Relaxed surfaces of BaPd5Sn3 (Cmcm)

Miller indices refer to the conventional cell with roughly a = 4.2 Å, b = 13.9 Å, c = 13.6 Å. A slab's termination, or an adsorbate's site, needn't be the most stable one. Unless it was free, the lattice is the bulk crystal's, which may come from another functional.

A (010) slab (4 Ba, 20 Pd and 12 Sn atoms), relaxed in RPBE:
36
Lattice="4.2684 0 0 0 13.7827 0 0 0 28.209" pbc="T T F"
Pd 0 7.879 8.029
Pd 0 12.795 8.029
Sn 2.134 0.521 8.73
Ba 0 3.446 8.735
Sn 2.134 6.371 8.73
Sn 0 10.337 9.114
Pd 2.134 8.869 9.973
Pd 2.134 11.805 9.973
Pd 0 0.102 10.575
Pd 0 6.789 10.575
Pd 2.134 2.02 11.199
Pd 2.134 4.871 11.199
Sn 0 3.446 12.235
Sn 2.134 7.385 12.263
Sn 2.134 13.289 12.263
Ba 0 10.337 12.906
Pd 0 0.926 13.33
Pd 0 5.966 13.33
Pd 2.134 7.817 14.879
Pd 2.134 12.857 14.879
Ba 2.134 3.446 15.303
Sn 0 0.493 15.946
Sn 0 6.398 15.946
Sn 2.134 10.337 15.974
Pd 0 8.911 17.01
Pd 0 11.763 17.01
Pd 2.134 6.994 17.634
Pd 2.134 13.68 17.634
Pd 0 1.978 18.236
Pd 0 4.914 18.236
Sn 2.134 3.446 19.095
Sn 0 7.412 19.479
Ba 2.134 10.337 19.474
Sn 0 13.262 19.479
Pd 2.134 0.987 20.18
Pd 2.134 5.904 20.18

A (010) slab with H added as an adsorbate (8 Ba, 1 H, 40 Pd and 24 Sn atoms), relaxed in RPBE with the first 48 atoms held:
73
Lattice="8.5367 0 0 0 13.7827 0 0 0 28.209" pbc="T T F"
Pd 0 7.879 6.779
Pd 4.268 7.879 6.779
Pd 0 12.795 6.779
Pd 4.268 12.795 6.779
Sn 2.134 0.521 7.48
Sn 6.403 0.521 7.48
Ba 0 3.446 7.485
Ba 4.268 3.446 7.485
Sn 2.134 6.371 7.48
Sn 6.403 6.371 7.48
Sn 0 10.337 7.864
Sn 4.268 10.337 7.864
Pd 2.134 8.869 8.723
Pd 6.403 8.869 8.723
Pd 2.134 11.805 8.723
Pd 6.403 11.805 8.723
Pd 0 0.102 9.325
Pd 4.268 0.102 9.325
Pd 0 6.789 9.325
Pd 4.268 6.789 9.325
Pd 2.134 2.02 9.949
Pd 6.403 2.02 9.949
Pd 2.134 4.871 9.949
Pd 6.403 4.871 9.949
Sn 0 3.446 10.985
Sn 4.268 3.446 10.985
Sn 2.134 7.385 11.013
Sn 6.403 7.385 11.013
Sn 2.134 13.289 11.013
Sn 6.403 13.289 11.013
Ba 0 10.337 11.656
Ba 4.268 10.337 11.656
Pd 0 0.926 12.08
Pd 4.268 0.926 12.08
Pd 0 5.966 12.08
Pd 4.268 5.966 12.08
Pd 2.134 7.817 13.629
Pd 6.403 7.817 13.629
Pd 2.134 12.857 13.629
Pd 6.403 12.857 13.629
Ba 2.134 3.446 14.053
Ba 6.403 3.446 14.053
Sn 0 0.493 14.696
Sn 4.268 0.493 14.696
Sn 0 6.398 14.696
Sn 4.268 6.398 14.696
Sn 2.134 10.337 14.724
Sn 6.403 10.337 14.724
Pd 0 8.908 15.744
Pd 4.268 11.763 15.737
Pd 4.268 8.923 15.764
Pd 0 11.755 15.756
Pd 2.133 7.038 16.392
Pd 6.404 7.038 16.392
Pd 2.132 13.657 16.383
Pd 6.404 13.657 16.383
Pd 0 4.831 16.925
Pd 0 1.949 17.001
Pd 4.268 1.934 16.999
Pd 4.268 4.874 16.959
Sn 2.148 3.404 17.861
Sn 6.389 3.404 17.861
Sn 0 7.381 18.183
Sn 4.268 7.352 18.214
Sn 0 13.249 18.22
Sn 4.268 13.212 18.219
Ba 2.113 10.299 18.254
Ba 6.424 10.299 18.254
Pd 2.146 0.946 18.935
Pd 6.391 0.946 18.935
Pd 2.113 5.876 18.894
Pd 6.423 5.876 18.894
H 0 9.024 19.289

A (010) slab with H added as an adsorbate (8 Ba, 1 H, 40 Pd and 24 Sn atoms), relaxed in RPBE with the first 48 atoms held:
73
Lattice="8.5367 0 0 0 13.7827 0 0 0 28.209" pbc="T T F"
Pd 0 7.879 6.779
Pd 4.268 7.879 6.779
Pd 0 12.795 6.779
Pd 4.268 12.795 6.779
Sn 2.134 0.521 7.48
Sn 6.403 0.521 7.48
Ba 0 3.446 7.485
Ba 4.268 3.446 7.485
Sn 2.134 6.371 7.48
Sn 6.403 6.371 7.48
Sn 0 10.337 7.864
Sn 4.268 10.337 7.864
Pd 2.134 8.869 8.723
Pd 6.403 8.869 8.723
Pd 2.134 11.805 8.723
Pd 6.403 11.805 8.723
Pd 0 0.102 9.325
Pd 4.268 0.102 9.325
Pd 0 6.789 9.325
Pd 4.268 6.789 9.325
Pd 2.134 2.02 9.949
Pd 6.403 2.02 9.949
Pd 2.134 4.871 9.949
Pd 6.403 4.871 9.949
Sn 0 3.446 10.985
Sn 4.268 3.446 10.985
Sn 2.134 7.385 11.013
Sn 6.403 7.385 11.013
Sn 2.134 13.289 11.013
Sn 6.403 13.289 11.013
Ba 0 10.337 11.656
Ba 4.268 10.337 11.656
Pd 0 0.926 12.08
Pd 4.268 0.926 12.08
Pd 0 5.966 12.08
Pd 4.268 5.966 12.08
Pd 2.134 7.817 13.629
Pd 6.403 7.817 13.629
Pd 2.134 12.857 13.629
Pd 6.403 12.857 13.629
Ba 2.134 3.446 14.053
Ba 6.403 3.446 14.053
Sn 0 0.493 14.696
Sn 4.268 0.493 14.696
Sn 0 6.398 14.696
Sn 4.268 6.398 14.696
Sn 2.134 10.337 14.724
Sn 6.403 10.337 14.724
Pd 0.003 8.911 15.763
Pd 4.265 8.911 15.763
Pd 4.274 11.757 15.761
Pd 8.531 11.757 15.762
Pd 2.134 6.956 16.372
Pd 6.403 6.989 16.383
Pd 2.134 13.651 16.385
Pd 6.403 13.683 16.389
Pd 4.279 4.878 16.949
Pd 8.525 4.878 16.949
Pd 0.034 1.959 16.997
Pd 4.233 1.959 16.997
Sn 6.402 3.382 17.81
Sn 2.134 3.484 17.932
Sn 0.01 7.361 18.232
Sn 4.259 7.362 18.232
Ba 2.135 10.288 18.237
Ba 6.403 10.302 18.225
Sn 0.001 13.236 18.231
Sn 4.267 13.235 18.23
Pd 2.135 0.973 18.92
Pd 6.402 5.848 18.904
Pd 6.402 0.947 18.951
Pd 2.135 5.934 19.003
H 2.133 5.613 20.581

A (010) slab with CO added as an adsorbate (8 Ba, 1 C, 1 O, 40 Pd and 24 Sn atoms), relaxed in RPBE with the first 48 atoms held:
74
Lattice="8.5367 0 0 0 13.7827 0 0 0 28.209" pbc="T T F"
Pd 0 7.879 6.779
Pd 4.268 7.879 6.779
Pd 0 12.795 6.779
Pd 4.268 12.795 6.779
Sn 2.134 0.521 7.48
Sn 6.403 0.521 7.48
Ba 0 3.446 7.485
Ba 4.268 3.446 7.485
Sn 2.134 6.371 7.48
Sn 6.403 6.371 7.48
Sn 0 10.337 7.864
Sn 4.268 10.337 7.864
Pd 2.134 8.869 8.723
Pd 6.403 8.869 8.723
Pd 2.134 11.805 8.723
Pd 6.403 11.805 8.723
Pd 0 0.102 9.325
Pd 4.268 0.102 9.325
Pd 0 6.789 9.325
Pd 4.268 6.789 9.325
Pd 2.134 2.02 9.949
Pd 6.403 2.02 9.949
Pd 2.134 4.871 9.949
Pd 6.403 4.871 9.949
Sn 0 3.446 10.985
Sn 4.268 3.446 10.985
Sn 2.134 7.385 11.013
Sn 6.403 7.385 11.013
Sn 2.134 13.289 11.013
Sn 6.403 13.289 11.013
Ba 0 10.337 11.656
Ba 4.268 10.337 11.656
Pd 0 0.926 12.08
Pd 4.268 0.926 12.08
Pd 0 5.966 12.08
Pd 4.268 5.966 12.08
Pd 2.134 7.817 13.629
Pd 6.403 7.817 13.629
Pd 2.134 12.857 13.629
Pd 6.403 12.857 13.629
Ba 2.134 3.446 14.053
Ba 6.403 3.446 14.053
Sn 0 0.493 14.696
Sn 4.268 0.493 14.696
Sn 0 6.398 14.696
Sn 4.268 6.398 14.696
Sn 2.134 10.337 14.724
Sn 6.403 10.337 14.724
Pd 0.008 8.915 15.734
Pd 4.26 8.915 15.734
Pd 4.27 11.761 15.764
Pd 8.535 11.761 15.764
Pd 2.134 6.934 16.438
Pd 6.403 6.993 16.366
Pd 2.134 13.669 16.382
Pd 6.403 13.676 16.386
Pd 0.016 1.983 16.98
Pd 4.252 1.983 16.98
Pd 4.269 4.915 16.984
Pd 8.536 4.915 16.984
Sn 6.402 3.43 17.811
Sn 2.134 3.486 17.857
Sn 4.286 7.43 18.196
Sn 8.519 7.43 18.196
Ba 2.134 10.325 18.228
Ba 6.403 10.359 18.226
Sn 0.006 13.271 18.229
Sn 4.262 13.271 18.229
Pd 2.134 1.012 18.914
Pd 6.402 0.986 18.931
Pd 6.402 5.9 18.903
Pd 2.134 5.969 19.071
C 2.134 5.704 20.979
O 2.134 5.578 22.13
